Relaxed point defects in TaCsW6S14 (P-6)

Each is one defect in a periodic cell, named by the atoms that it adds and removes. Nearby atoms may have rearranged, and its site needn't be the most stable one. Unless it was free, the lattice is the bulk crystal's, which may come from another functional.

One interstitial Ta atom (Cs3S42Ta4W18, charge -2, atomic moments summing to 1.7 μB), relaxed in r2SCAN+rVV10:
67
Lattice="8.4508 0 -8.9904 -4.2254 7.3186 -8.9904 4.2254 7.3186 8.9904" pbc="T T T"
Cs 4.315 7.304 -13.483
S 6.022 2.751 -10.556
S 5.47 5.866 -10.563
S 2.378 6.956 -10.553
S 4.841 9.11 -10.551
S 7.232 11.161 -10.595
S -0.609 8.011 -10.544
W 7.824 3.128 -9.001
W 4.822 4.143 -9.003
W 1.808 5.199 -8.998
W 7.3 6.204 -9.007
W -1.184 6.265 -8.995
Ta 4.242 7.311 -9.004
W 1.191 8.358 -8.979
W 6.669 9.467 -8.999
W 3.593 10.463 -8.988
W 6.018 12.518 -8.991
Ta 8.437 14.622 -8.977
S -0.009 4.85 -7.454
S 5.48 5.872 -7.457
S 7.902 8.011 -7.549
S 9.055 1.769 -7.423
S 6.021 2.762 -7.441
S 3.017 3.817 -7.443
S 8.428 4.839 -7.427
S -2.989 5.864 -7.432
S 2.392 6.944 -7.428
S -0.608 7.999 -7.419
S 4.852 9.099 -7.443
S 1.801 10.087 -7.424
S 7.226 11.153 -7.413
S 4.213 12.187 -7.43
S 6.579 14.267 -7.419
Cs 4.57 7.283 -4.563
Ta 1.226 8.402 -3.055
S -0.712 7.991 -1.854
S 2.438 6.857 -1.762
S 1.831 10.208 -1.771
S 0.612 1.752 -1.561
S 6.025 2.759 -1.557
S 3.009 3.805 -1.551
S -0.009 4.83 -1.606
S 8.443 4.866 -1.559
S 5.47 5.861 -1.566
S 10.812 6.949 -1.558
S 7.827 8.006 -1.565
S 4.83 9.094 -1.612
S 7.245 11.146 -1.575
S 4.235 12.21 -1.578
S 1.219 13.199 -1.544
Ta 4.2 7.317 -0.052
W 1.227 8.391 -0.146
W 3.594 10.458 -0.051
W 2.425 2.077 0.009
W 4.821 4.145 -0.006
W 1.735 5.163 0.002
W 7.254 6.265 -0.003
W 9.624 8.354 -0.002
W 6.634 9.413 -0.02
W 0.536 11.455 0.009
S 5.432 5.894 1.537
S 2.319 6.968 1.473
S 7.814 8.016 1.549
S 4.81 9.083 1.528
S 1.788 10.05 1.486
S 3.014 3.825 1.558
Cs 4.145 7.255 4.466

One interstitial Ta atom (Cs3S42Ta4W18, charge -4, atomic moments summing to 1.7 μB), relaxed in r2SCAN+rVV10:
67
Lattice="8.4508 0 -8.9904 -4.2254 7.3186 -8.9904 4.2254 7.3186 8.9904" pbc="T T T"
Cs 4.174 7.262 -13.485
S 6.029 2.779 -10.562
S 5.463 5.904 -10.57
S 4.84 9.114 -10.556
S 2.372 6.955 -10.541
S -0.627 8.023 -10.543
S 7.265 11.174 -10.543
W 7.827 3.164 -9
W 4.822 4.17 -9.012
W 1.829 5.14 -9
W -1.22 6.268 -8.985
W 7.271 6.292 -9.01
Ta 4.227 7.326 -8.995
W 1.177 8.397 -9.001
W 6.669 9.418 -9.001
W 3.601 10.483 -8.985
W 6.017 12.527 -8.984
S -0.007 4.849 -7.483
S 5.475 5.892 -7.451
S 2.346 6.954 -7.457
S 9.058 1.795 -7.428
S 6.026 2.793 -7.442
S 3.046 3.85 -7.412
S 8.452 4.891 -7.443
S -2.997 5.903 -7.421
S -0.618 8.022 -7.443
S 7.843 8.028 -7.432
S 4.847 9.106 -7.429
S 1.806 10.107 -7.422
S 7.273 11.153 -7.441
S 4.219 12.202 -7.421
S 6.6 14.282 -7.432
Cs 4.151 7.021 -4.559
Ta 3.585 10.517 -3.053
S 1.676 10.08 -1.898
S 4.867 9.049 -1.786
S 4.272 12.312 -1.831
S 0.612 1.796 -1.573
S 6.039 2.788 -1.574
S 3.029 3.843 -1.573
S -0.002 4.879 -1.579
S 8.448 4.881 -1.565
S 5.459 5.902 -1.562
S 2.354 6.956 -1.603
S 10.822 6.959 -1.562
S -0.622 8.024 -1.602
S 7.836 8.04 -1.552
S 7.254 11.152 -1.632
S 1.241 13.227 -1.599
W 3.61 10.508 -0.112
Ta 0.005 0.008 -0.006
W 2.421 2.124 0
W 4.837 4.165 -0.007
W 1.8 5.215 -0.018
W 7.265 6.285 -0.008
Ta 4.184 7.361 -0.032
W 1.172 8.34 -0.021
W 9.641 8.38 -0.002
W 6.665 9.485 -0.002
W 0.643 11.52 -0.009
S 5.446 5.925 1.531
S 2.374 6.958 1.547
S 4.811 9.16 1.496
S 1.86 10.092 1.473
S 3.024 3.855 1.556
S 7.828 8.037 1.551
Cs 4.303 7.303 4.459

One interstitial W atom (Cs3S42Ta3W19, charge +2, atomic moments summing to 1.6 μB), loosely relaxed in r2SCAN+rVV10:
67
Lattice="8.4508 0 -8.9904 -4.2254 7.3186 -8.9904 4.2254 7.3186 8.9904" pbc="T T T"
Cs 4.287 7.402 -13.504
S 6.065 2.802 -10.575
S 5.488 5.927 -10.587
S 2.404 7.004 -10.585
S -0.596 8.057 -10.561
S 4.862 9.151 -10.567
S 7.259 11.202 -10.557
W 7.856 3.189 -9.016
W 4.862 4.196 -9.033
W 1.84 5.233 -9.045
W -1.202 6.305 -9.016
W 7.293 6.306 -9.034
Ta 4.254 7.358 -9.019
W 1.213 8.394 -9.011
W 6.678 9.452 -9.012
W 3.633 10.501 -8.993
W 6.044 12.558 -8.991
S 6.057 2.823 -7.457
S 3.045 3.855 -7.49
S 0.028 4.901 -7.478
S 8.477 4.919 -7.465
S 5.499 5.932 -7.475
S 2.401 6.981 -7.461
S -0.588 8.045 -7.453
S 7.877 8.05 -7.48
S 9.084 1.827 -7.446
S -2.966 5.928 -7.431
S 4.868 9.124 -7.435
S 1.828 10.117 -7.446
S 7.28 11.181 -7.449
S 4.244 12.224 -7.431
S 6.617 14.313 -7.434
Cs 3.807 5.452 -4.537
W 3.608 10.51 -2.98
S 0.637 1.816 -1.577
S 6.062 2.806 -1.567
S 3.052 3.844 -1.564
S 0.021 4.901 -1.599
S 8.475 4.905 -1.562
S 5.509 5.908 -1.575
S 2.399 6.979 -1.618
S 10.837 6.984 -1.563
S 7.888 8.03 -1.578
S -0.611 8.052 -1.602
S 4.885 9.088 -1.609
S 1.778 10.161 -1.638
S 7.291 11.181 -1.61
S 4.232 12.25 -1.61
S 1.243 13.261 -1.593
W 1.21 8.39 -0.069
W 6.687 9.453 -0.052
Ta 0.018 0.036 -0.011
W 2.446 2.128 -0.01
W 4.858 4.188 -0.013
W 1.821 5.237 -0.041
W 7.293 6.304 -0.01
Ta 4.237 7.32 -0.038
W 9.669 8.406 -0.014
W 3.643 10.487 -0.014
W 0.632 11.55 -0.023
S 3.042 3.872 1.536
S 5.481 5.921 1.544
S 2.378 6.994 1.511
S 7.863 8.06 1.532
S 4.87 9.118 1.517
S 1.833 10.116 1.502
Cs 4.122 7.358 4.472

One interstitial W atom (Cs3S42Ta3W19, charge -2, atomic moments summing to 2.9 μB), relaxed in r2SCAN+rVV10:
67
Lattice="8.4508 0 -8.9904 -4.2254 7.3186 -8.9904 4.2254 7.3186 8.9904" pbc="T T T"
Cs 4.313 7.252 -13.521
S 7.099 11.094 -10.786
S 6.042 2.733 -10.555
S 5.472 5.839 -10.558
S 2.385 6.914 -10.563
S -0.594 7.962 -10.554
S 4.836 9.046 -10.564
W 7.844 3.104 -9
W 4.846 4.118 -8.99
W 1.821 5.161 -8.999
W -1.143 6.194 -8.995
W 7.275 6.221 -9.005
Ta 4.236 7.268 -8.996
W 1.201 8.329 -8.998
W 6.676 9.353 -9.015
W 3.613 10.432 -9.009
W 6.02 12.481 -9.032
S 9.074 1.712 -7.457
S -2.98 5.8 -7.497
S 7.851 7.972 -7.458
S 4.863 9.067 -7.451
S 7.296 11.11 -7.514
S 6.616 14.216 -7.457
S 6.049 2.724 -7.439
S 3.042 3.792 -7.433
S 0.027 4.823 -7.431
S 8.46 4.828 -7.44
S 5.478 5.851 -7.428
S 2.381 6.913 -7.437
S -0.603 7.965 -7.447
S 1.82 10.056 -7.441
S 4.239 12.149 -7.445
Cs 4.088 7.476 -4.496
W 0.604 11.378 -2.936
S 1.954 9.96 -1.818
S 1.271 13.212 -1.714
S 0.624 1.739 -1.574
S 6.036 2.736 -1.567
S 3.04 3.783 -1.571
S 0.01 4.823 -1.571
S 8.43 4.836 -1.584
S 5.46 5.852 -1.573
S 2.374 6.9 -1.568
S 10.818 6.915 -1.597
S -0.607 7.961 -1.606
S 7.849 7.974 -1.561
S 4.87 9.064 -1.554
S 7.27 11.105 -1.559
S 4.255 12.147 -1.593
W 0.612 11.429 -0.108
W 2.441 2.05 -0.015
W 4.836 4.12 -0.004
W 1.812 5.146 -0.008
W 7.265 6.228 -0.008
Ta 4.226 7.277 -0.01
W 1.172 8.329 -0.026
W 9.653 8.322 -0.012
W 6.677 9.373 0.003
W 3.635 10.454 -0.009
Ta 0.001 14.565 -0.041
S 2.362 6.918 1.538
S 4.851 9.061 1.55
S 1.791 10.078 1.485
S 3.034 3.78 1.554
S 5.464 5.852 1.559
S 7.86 7.965 1.553
Cs 4.114 7.452 4.436

One interstitial W atom (Cs3S42Ta3W19, charge -4, atomic moments summing to 1.2 μB), relaxed in r2SCAN+rVV10:
67
Lattice="8.4508 0 -8.9904 -4.2254 7.3186 -8.9904 4.2254 7.3186 8.9904" pbc="T T T"
Cs 4.179 7.115 -13.536
W 6.727 9.47 -11.928
S 7.373 11.28 -10.823
S 4.841 9.087 -10.727
S 6.118 2.795 -10.56
S 5.561 5.892 -10.59
S 2.454 6.967 -10.56
S -0.523 8.042 -10.551
W 6.689 9.468 -9.055
W 7.919 3.164 -8.997
W 4.913 4.182 -9.005
W 1.882 5.208 -9.009
W -1.091 6.288 -8.997
W 7.326 6.257 -8.992
Ta -4.149 7.323 -8.997
Ta 4.353 7.325 -9.017
W 1.279 8.391 -8.998
W 3.723 10.5 -8.992
W 6.104 12.497 -9.003
S 2.494 6.958 -7.466
S 7.879 8.07 -7.515
S 7.326 11.13 -7.456
S 6.665 14.279 -7.452
S 9.137 1.786 -7.425
S 6.112 2.805 -7.436
S 3.109 3.843 -7.448
S 0.088 4.886 -7.437
S 8.528 4.886 -7.422
S -2.909 5.89 -7.445
S 5.529 5.904 -7.431
S -0.525 8.031 -7.437
S 4.938 9.106 -7.45
S 1.905 10.13 -7.449
S 4.311 12.221 -7.437
Cs 1.526 8.256 -4.54
S -0.491 7.972 -1.803
S 0.692 1.781 -1.575
S 3.092 3.845 -1.562
S 0.078 4.884 -1.58
S 8.534 4.89 -1.601
S 5.537 5.911 -1.576
S 2.473 6.965 -1.555
S 10.89 6.977 -1.552
S 7.918 8.037 -1.57
S 4.909 9.104 -1.585
S 1.887 10.125 -1.608
S 7.334 11.158 -1.579
S 4.306 12.214 -1.582
S 1.332 13.23 -1.566
S 6.122 2.808 -1.549
W 2.5 2.112 -0.001
W 4.896 4.189 -0.006
W 1.862 5.22 -0.006
W 7.349 6.292 -0.02
Ta 4.311 7.336 -0.001
W 1.267 8.425 -0.025
W 9.709 8.405 -0.004
W 6.719 9.432 -0.014
W 3.695 10.493 -0.017
W 0.681 11.465 -0.015
S 2.427 6.99 1.538
S 7.913 8.036 1.545
S 1.89 10.109 1.537
S 3.092 3.846 1.556
S 5.56 5.914 1.552
S 4.91 9.116 1.564
Cs 3.712 5.876 4.431

One interstitial W atom (Cs3S42Ta3W19, charge +3, atomic moments summing to 2.5 μB), loosely relaxed in r2SCAN+rVV10:
67
Lattice="8.4508 0 -8.9904 -4.2254 7.3186 -8.9904 4.2254 7.3186 8.9904" pbc="T T T"
Cs 4.323 7.384 -13.507
S 6.069 2.803 -10.573
S 5.49 5.928 -10.563
S 2.425 7.024 -10.562
S -0.574 8.089 -10.57
S 7.23 11.185 -10.57
S 4.86 9.147 -10.547
W -1.173 6.324 -9.052
W 7.857 3.181 -9.009
W 4.869 4.191 -9.02
W 1.864 5.249 -9.023
W 7.29 6.292 -9.009
Ta 4.262 7.362 -8.991
W 1.218 8.403 -8.994
W 6.674 9.451 -8.996
W 3.633 10.504 -8.978
W 6.042 12.558 -8.999
S 9.086 1.807 -7.454
S 6.06 2.806 -7.452
S 3.05 3.839 -7.485
S 0.019 4.908 -7.506
S -2.955 5.911 -7.479
S 5.499 5.919 -7.452
S -0.595 8.036 -7.455
S 7.864 8.04 -7.453
S 7.293 11.192 -7.46
S 8.477 4.9 -7.446
S 2.405 6.99 -7.438
S 4.869 9.134 -7.411
S 1.829 10.127 -7.428
S 4.245 12.235 -7.43
S 6.624 14.31 -7.449
Cs 3.787 5.465 -4.527
W 3.593 10.531 -2.937
S 4.885 9.075 -1.659
S 0.643 1.82 -1.578
S 6.067 2.809 -1.554
S 3.055 3.846 -1.554
S 0.017 4.896 -1.583
S 8.468 4.898 -1.561
S 5.506 5.898 -1.575
S 2.373 6.96 -1.603
S 10.832 6.978 -1.574
S -0.633 8.033 -1.582
S 7.891 8.028 -1.59
S 1.741 10.065 -1.63
S 7.31 11.201 -1.605
S 4.321 12.304 -1.609
S 1.251 13.255 -1.624
Ta 4.225 7.313 -0.051
W 6.686 9.465 -0.077
W 3.632 10.511 -0.075
W 0.619 11.522 -0.067
Ta 0.023 0.025 -0.033
W 2.449 2.128 -0.01
W 4.857 4.19 -0.002
W 1.818 5.227 -0.024
W 7.29 6.306 -0.016
W 1.183 8.363 -0.046
W 9.67 8.403 -0.023
S 3.044 3.863 1.548
S 5.478 5.936 1.543
S 2.384 6.983 1.521
S 7.854 8.067 1.515
S 4.854 9.135 1.463
S 1.83 10.122 1.474
Cs 4.078 7.47 4.465

One interstitial W atom (Cs3S42Ta3W19, charge +1, atomic moments summing to 4 μB), loosely relaxed in r2SCAN+rVV10:
67
Lattice="8.4508 0 -8.9904 -4.2254 7.3186 -8.9904 4.2254 7.3186 8.9904" pbc="T T T"
Cs 4.287 7.356 -13.505
S 6.065 2.803 -10.565
S 5.489 5.925 -10.57
S 2.409 7.008 -10.575
S -0.585 8.069 -10.572
S 4.859 9.141 -10.556
S 7.242 11.19 -10.562
W 7.858 3.185 -9.007
W 4.863 4.193 -9.018
W 1.842 5.239 -9.037
W -1.175 6.315 -9.034
W 7.29 6.302 -9.013
Ta 4.253 7.353 -9.003
W 1.212 8.4 -9.006
W 6.671 9.45 -9
W 3.633 10.498 -8.984
W 6.043 12.555 -8.99
S 3.045 3.854 -7.479
S 0.016 4.883 -7.511
S 8.478 4.91 -7.451
S -2.958 5.917 -7.459
S 5.497 5.925 -7.455
S 2.392 6.983 -7.454
S -0.591 8.037 -7.455
S 7.873 8.049 -7.459
S 9.088 1.814 -7.446
S 6.059 2.815 -7.448
S 4.864 9.122 -7.422
S 1.828 10.12 -7.436
S 7.283 11.182 -7.446
S 4.245 12.225 -7.426
S 6.624 14.309 -7.436
Cs 3.733 5.689 -4.523
W 3.62 10.437 -2.982
S 4.937 9.03 -1.683
S 1.717 10.115 -1.669
S 4.281 12.306 -1.668
S 0.637 1.817 -1.577
S 6.065 2.809 -1.562
S 3.054 3.852 -1.562
S 0.02 4.902 -1.583
S 8.472 4.901 -1.558
S 5.507 5.905 -1.571
S 2.388 6.978 -1.596
S 10.838 6.982 -1.566
S -0.617 8.044 -1.584
S 7.892 8.03 -1.577
S 7.295 11.184 -1.598
S 1.248 13.253 -1.601
W 3.631 10.488 -0.081
Ta 0.02 0.031 -0.019
W 2.45 2.126 -0.012
W 4.859 4.189 -0.006
W 1.822 5.234 -0.026
W 7.293 6.304 -0.006
Ta 4.239 7.328 -0.039
W 1.2 8.386 -0.05
W 9.67 8.402 -0.01
W 6.694 9.448 -0.049
W 0.613 11.53 -0.038
S 3.045 3.865 1.542
S 5.48 5.928 1.548
S 2.386 6.991 1.524
S 7.861 8.059 1.538
S 4.854 9.142 1.483
S 1.847 10.127 1.478
Cs 4.153 7.383 4.465

One interstitial W atom (Cs3S42Ta3W19, charge -1, atomic moments summing to 3.7 μB), loosely relaxed in r2SCAN+rVV10:
67
Lattice="8.4508 0 -8.9904 -4.2254 7.3186 -8.9904 4.2254 7.3186 8.9904" pbc="T T T"
Cs 4.287 7.243 -13.514
S 7.177 11.132 -10.676
S 5.473 5.84 -10.564
S 2.382 6.917 -10.573
S -0.601 7.97 -10.565
S 4.842 9.056 -10.57
S 6.042 2.733 -10.55
W 7.84 3.109 -8.992
W 4.842 4.122 -8.995
W 1.818 5.162 -9.013
W -1.162 6.201 -9.017
W 7.274 6.226 -9.008
Ta 4.234 7.272 -9.007
W 1.198 8.327 -9.007
W 6.681 9.364 -9.024
W 3.613 10.433 -9.008
W 6.015 12.497 -9.008
S 0.014 4.822 -7.46
S -2.982 5.806 -7.493
S -0.604 7.952 -7.455
S 7.859 7.98 -7.467
S 4.865 9.065 -7.46
S 7.281 11.111 -7.497
S 9.075 1.728 -7.441
S 6.04 2.735 -7.434
S 3.035 3.797 -7.442
S 8.457 4.836 -7.438
S 5.476 5.857 -7.437
S 2.378 6.911 -7.449
S 1.819 10.049 -7.444
S 4.226 12.149 -7.438
S 6.607 14.228 -7.437
Cs 4.135 7.4 -4.511
W 0.635 11.364 -2.98
S 1.96 9.897 -1.783
S 1.227 13.225 -1.688
S 0.62 1.747 -1.563
S 6.037 2.737 -1.569
S 3.038 3.779 -1.565
S 0.008 4.822 -1.569
S 8.437 4.842 -1.575
S 5.467 5.845 -1.573
S 2.388 6.875 -1.58
S 10.816 6.922 -1.577
S -0.605 7.958 -1.605
S 7.853 7.973 -1.561
S 4.88 9.05 -1.573
S 7.272 11.106 -1.569
S 4.252 12.149 -1.604
W 0.601 11.429 -0.087
W 2.439 2.048 -0.011
W 4.837 4.118 -0.004
W 1.811 5.144 -0.008
W 7.264 6.231 -0.004
Ta 4.233 7.271 -0.017
W 1.197 8.311 -0.049
W 9.648 8.327 -0.002
W 6.676 9.375 -0.006
W 3.634 10.434 -0.036
Ta -0.007 14.587 -0.021
S 2.368 6.916 1.534
S 4.847 9.069 1.535
S 1.8 10.066 1.474
S 3.036 3.778 1.555
S 5.463 5.851 1.561
S 7.85 7.972 1.556
Cs 4.09 7.49 4.438

One interstitial W atom (Cs3S42Ta3W19, charge -3, atomic moments summing to 2.1 μB), relaxed in r2SCAN+rVV10:
67
Lattice="8.4508 0 -8.9904 -4.2254 7.3186 -8.9904 4.2254 7.3186 8.9904" pbc="T T T"
Cs 4.323 7.258 -13.52
S 7.14 11.062 -10.853
S 6.042 2.731 -10.553
S 5.471 5.844 -10.556
S 2.388 6.92 -10.562
S -0.592 7.966 -10.551
S 4.851 9.048 -10.558
W 7.839 3.11 -8.992
W 4.842 4.119 -8.991
W 1.816 5.163 -9.004
W -1.149 6.194 -9
W 7.279 6.226 -9.003
Ta 4.238 7.276 -8.992
W 1.202 8.331 -8.995
W 6.706 9.34 -9.014
W 3.619 10.445 -9.005
W 6.017 12.488 -9.003
Ta 8.436 14.545 -9.012
S 9.067 1.709 -7.452
S -2.978 5.789 -7.492
S 7.316 11.114 -7.524
S 6.041 2.726 -7.436
S 3.035 3.795 -7.435
S 0.023 4.822 -7.437
S 8.46 4.831 -7.435
S 5.477 5.852 -7.428
S 2.382 6.912 -7.435
S -0.605 7.961 -7.445
S 7.851 7.964 -7.442
S 4.867 9.078 -7.446
S 1.824 10.059 -7.439
S 4.234 12.155 -7.435
S 6.604 14.223 -7.441
Cs 4.117 7.451 -4.498
W 0.617 11.403 -2.937
S 1.906 9.944 -1.832
S 1.27 13.245 -1.758
S 0.614 1.729 -1.557
S 6.042 2.737 -1.563
S 3.038 3.778 -1.569
S 0.01 4.823 -1.569
S 8.45 4.839 -1.584
S 5.461 5.849 -1.575
S 2.371 6.897 -1.566
S 10.812 6.902 -1.59
S -0.598 7.96 -1.615
S 7.848 7.974 -1.562
S 4.86 9.069 -1.559
S 7.267 11.108 -1.565
S 4.245 12.148 -1.604
W 0.636 11.425 -0.121
W 2.438 2.048 -0.01
W 4.836 4.119 -0.003
W 1.812 5.142 -0.005
W 7.266 6.227 -0.008
Ta 4.226 7.278 -0.013
W 1.161 8.318 -0.016
W 9.648 8.323 -0.008
W 6.673 9.378 -0.002
W 3.618 10.461 -0.013
S 2.371 6.911 1.541
S 4.844 9.065 1.541
S 1.791 10.071 1.488
S 3.035 3.778 1.558
S 5.464 5.854 1.558
S 7.852 7.969 1.553
Cs 4.094 7.463 4.441

One interstitial W atom (Cs3S42Ta3W19, charge -5, atomic moments summing to 0.4 μB), relaxed in r2SCAN+rVV10:
67
Lattice="8.4508 0 -8.9904 -4.2254 7.3186 -8.9904 4.2254 7.3186 8.9904" pbc="T T T"
Cs 4.219 7.129 -13.534
W 6.746 9.444 -11.928
S 7.357 11.241 -10.787
S 4.878 9.101 -10.715
S 6.118 2.795 -10.56
S 5.56 5.907 -10.589
S 2.456 6.972 -10.571
S -0.528 8.04 -10.562
W 7.914 3.16 -8.994
W 4.913 4.184 -9.008
W 1.875 5.212 -9.018
W -1.094 6.291 -9.001
W 7.34 6.299 -8.995
Ta -4.151 7.32 -8.99
Ta 4.345 7.348 -9.019
W 1.27 8.384 -9.005
W 6.722 9.442 -8.983
W 3.724 10.498 -8.998
W 6.102 12.499 -8.988
S 3.105 3.851 -7.456
S 2.488 6.956 -7.472
S 7.893 8.056 -7.457
S 1.9 10.127 -7.455
S 9.139 1.786 -7.423
S 6.109 2.809 -7.435
S 0.083 4.885 -7.442
S 8.525 4.894 -7.428
S -2.908 5.885 -7.442
S 5.535 5.911 -7.439
S -0.526 8.029 -7.435
S 4.928 9.118 -7.432
S 7.319 11.142 -7.421
S 4.3 12.226 -7.431
S 6.662 14.286 -7.44
Cs 1.682 8.335 -4.54
S -0.458 7.954 -1.898
S 0.688 1.776 -1.574
S 6.128 2.799 -1.562
S 3.089 3.841 -1.568
S 0.07 4.886 -1.575
S 8.54 4.893 -1.596
S 5.535 5.911 -1.582
S 2.466 6.962 -1.557
S 7.916 8.038 -1.571
S 4.904 9.103 -1.591
S 1.867 10.133 -1.609
S 7.335 11.163 -1.584
S 4.297 12.212 -1.59
S 1.319 13.223 -1.562
S 10.889 6.973 -1.546
W 2.5 2.108 -0.004
W 4.899 4.184 -0.015
W 1.858 5.215 -0.01
W 7.343 6.29 -0.02
Ta 4.307 7.339 -0.006
W 1.215 8.407 -0.04
W 9.707 8.405 -0.002
W 6.715 9.436 -0.019
W 3.696 10.491 -0.021
W 0.652 11.466 -0.006
S 3.095 3.843 1.549
S 5.551 5.911 1.549
S 2.417 6.99 1.529
S 7.906 8.038 1.543
S 1.879 10.096 1.531
S 4.907 9.114 1.56
Cs 3.664 5.818 4.432

One interstitial S atom (Cs3S43Ta3W18, charge +2), loosely relaxed in r2SCAN+rVV10:
67
Lattice="8.4508 0 -8.9904 -4.2254 7.3186 -8.9904 4.2254 7.3186 8.9904" pbc="T T T"
Ta 4.219 7.314 -17.702
Cs 3.978 6.523 -13.474
S 4.866 9.126 -10.676
S 5.516 5.905 -10.622
S 2.374 6.978 -10.644
S 7.275 11.198 -10.598
S 6.037 2.787 -10.525
S -0.614 8.027 -10.533
W 4.777 4.222 -9.064
W 1.797 5.226 -9.076
Ta 4.253 7.345 -9.105
W 1.263 8.395 -9.074
W 6.66 9.439 -9.074
W 3.63 10.49 -9.097
W -1.139 6.251 -8.98
W 7.271 6.316 -9.021
W 6.027 12.526 -9.014
W 7.717 3.274 -8.861
S 2.981 3.872 -7.509
S 0.05 4.848 -7.466
S 5.438 5.949 -7.498
S 2.436 6.967 -7.532
S 7.835 8.068 -7.487
S 4.846 9.118 -7.534
S 1.875 10.119 -7.51
S 7.238 11.128 -7.472
S 4.205 12.183 -7.5
S 5.78 2.871 -7.423
S 8.436 5.006 -7.382
S -2.92 5.747 -7.368
S -0.353 7.942 -7.427
S 6.453 14.204 -7.366
S 8.083 1.967 -6.929
S -2.731 8.626 -6.949
Cs 4.171 7.377 -4.547
S 7.233 11.17 -1.652
S 6.041 2.822 -1.648
S 8.487 4.923 -1.632
S 5.466 5.911 -1.62
S 2.36 6.925 -1.573
S -0.588 8.031 -1.62
S 7.855 8.037 -1.601
S 4.827 9.113 -1.623
S 1.8 10.119 -1.604
S 4.198 12.214 -1.614
S 3.008 3.828 -1.528
S 0.013 4.856 -1.524
S 10.912 7.031 -1.457
S 1.206 13.318 -1.452
S 0.62 1.813 -1.237
W 7.266 6.288 -0.061
Ta 4.229 7.328 -0.05
W 6.641 9.442 -0.071
W 3.607 10.482 -0.055
W 4.866 4.188 -0.043
W 1.806 5.21 0.041
W 1.194 8.382 -0.047
W 9.586 8.383 0.014
W 0.607 11.474 -0.013
W 2.591 2.127 0.119
S 5.485 5.919 1.513
S 2.39 7.001 1.542
S 7.771 8.029 1.518
S 4.842 9.119 1.497
S 1.823 10.08 1.516
S 3.13 3.919 1.597
Cs 4.31 7.501 4.525

One interstitial S atom (Cs3S43Ta3W18, charge -2), loosely relaxed in r2SCAN+rVV10:
67
Lattice="8.4508 0 -8.9904 -4.2254 7.3186 -8.9904 4.2254 7.3186 8.9904" pbc="T T T"
Cs 6.016 7.658 -13.494
S 2.385 6.953 -10.573
S -0.606 8.015 -10.564
S 4.835 9.099 -10.561
S 7.25 11.142 -10.552
S 6.028 2.776 -10.54
S 5.46 5.884 -10.547
W 7.834 3.149 -8.997
W 4.831 4.165 -8.979
W 1.804 5.208 -8.997
W -1.183 6.267 -9.008
W 7.259 6.277 -8.977
Ta 4.226 7.314 -8.997
W 1.198 8.368 -9.01
W 6.66 9.418 -9.001
W 3.608 10.475 -9.008
W 6.032 12.527 -8.976
S -0.599 8.019 -7.461
S 1.801 10.104 -7.457
S 9.061 1.78 -7.44
S 6.038 2.779 -7.429
S 3.022 3.837 -7.429
S 0.001 4.879 -7.433
S 8.454 4.874 -7.435
S -2.989 5.885 -7.442
S 5.454 5.901 -7.413
S 2.376 6.954 -7.439
S 7.845 8.025 -7.432
S 4.846 9.102 -7.444
S 7.256 11.145 -7.432
S 4.221 12.192 -7.434
S 6.611 14.278 -7.412
Cs 3.065 8.7 -4.501
S 0.018 9.747 -4.299
S 0.604 1.772 -1.582
S 6.034 2.782 -1.576
S 3.022 3.831 -1.575
S -0.013 4.88 -1.564
S 8.461 4.884 -1.564
S 5.46 5.903 -1.582
S 2.375 6.953 -1.571
S 10.819 6.962 -1.554
S -0.6 8.023 -1.563
S 4.849 9.101 -1.553
S 1.8 10.1 -1.565
S 7.255 11.147 -1.55
S 4.227 12.181 -1.566
S 1.239 13.212 -1.571
S 7.842 8.024 -1.548
W 2.423 2.095 -0.02
W 4.83 4.168 -0.019
W 1.796 5.204 -0.017
W 7.261 6.273 -0.006
Ta 4.226 7.318 -0.005
W 1.188 8.375 -0.01
W 9.643 8.368 0.012
W 6.652 9.419 0.013
W 3.608 10.465 0.014
W 0.604 11.475 -0.01
S 3.022 3.822 1.532
S 2.369 6.96 1.548
S 5.464 5.894 1.551
S 7.841 8.013 1.561
S 4.835 9.087 1.578
S 1.801 10.095 1.559
Cs 3.621 5.592 4.488
Ta 4.223 7.315 8.985

One interstitial S atom (Cs3S43Ta3W18, charge +1, atomic moments summing to 0.7 μB), loosely relaxed in r2SCAN+rVV10:
67
Lattice="8.4508 0 -8.9904 -4.2254 7.3186 -8.9904 4.2254 7.3186 8.9904" pbc="T T T"
Ta 4.237 7.343 -17.737
Cs 4.002 6.586 -13.495
S 2.378 6.978 -10.652
S 4.87 9.131 -10.666
S 5.518 5.909 -10.626
S -0.615 8.034 -10.552
S 7.273 11.199 -10.587
S 6.042 2.785 -10.546
W 4.781 4.213 -9.078
W 1.796 5.222 -9.093
Ta 4.25 7.344 -9.105
W 1.255 8.39 -9.08
W 6.661 9.441 -9.062
W 3.631 10.49 -9.086
W -1.144 6.267 -8.996
W 7.27 6.311 -9.021
W 6.029 12.536 -9.011
W 7.711 3.225 -8.863
S 2.982 3.867 -7.529
S 0.048 4.854 -7.485
S 5.434 5.938 -7.505
S 2.428 6.959 -7.541
S 7.835 8.062 -7.481
S 4.844 9.113 -7.525
S 1.868 10.11 -7.508
S 7.245 11.144 -7.466
S 4.208 12.191 -7.495
S 5.784 2.859 -7.44
S 8.424 4.986 -7.392
S -2.914 5.792 -7.388
S -0.369 7.934 -7.44
S 6.482 14.245 -7.387
S 8.094 2.053 -6.782
S -2.707 8.696 -6.804
Cs 4.172 7.338 -4.55
S 7.232 11.164 -1.665
S 6.042 2.823 -1.643
S 8.487 4.919 -1.626
S 5.461 5.905 -1.617
S 2.355 6.919 -1.567
S -0.589 8.033 -1.609
S 7.857 8.028 -1.615
S 4.821 9.102 -1.63
S 1.796 10.116 -1.6
S 4.192 12.212 -1.628
S 3.003 3.81 -1.512
S 0.009 4.842 -1.509
S 10.923 7.018 -1.467
S 1.19 13.312 -1.466
S 0.618 1.808 -1.26
W 7.266 6.288 -0.063
W 6.64 9.434 -0.084
W 3.608 10.479 -0.062
W 4.861 4.184 -0.038
W 1.805 5.202 0.047
Ta 4.226 7.325 -0.048
W 1.195 8.381 -0.039
W 9.596 8.392 -0.002
W 0.611 11.483 -0.012
W 2.563 2.08 0.12
S 5.484 5.916 1.515
S 2.389 6.994 1.548
S 7.779 8.033 1.507
S 4.846 9.118 1.492
S 1.828 10.089 1.517
S 3.122 3.893 1.591
Cs 4.295 7.466 4.522
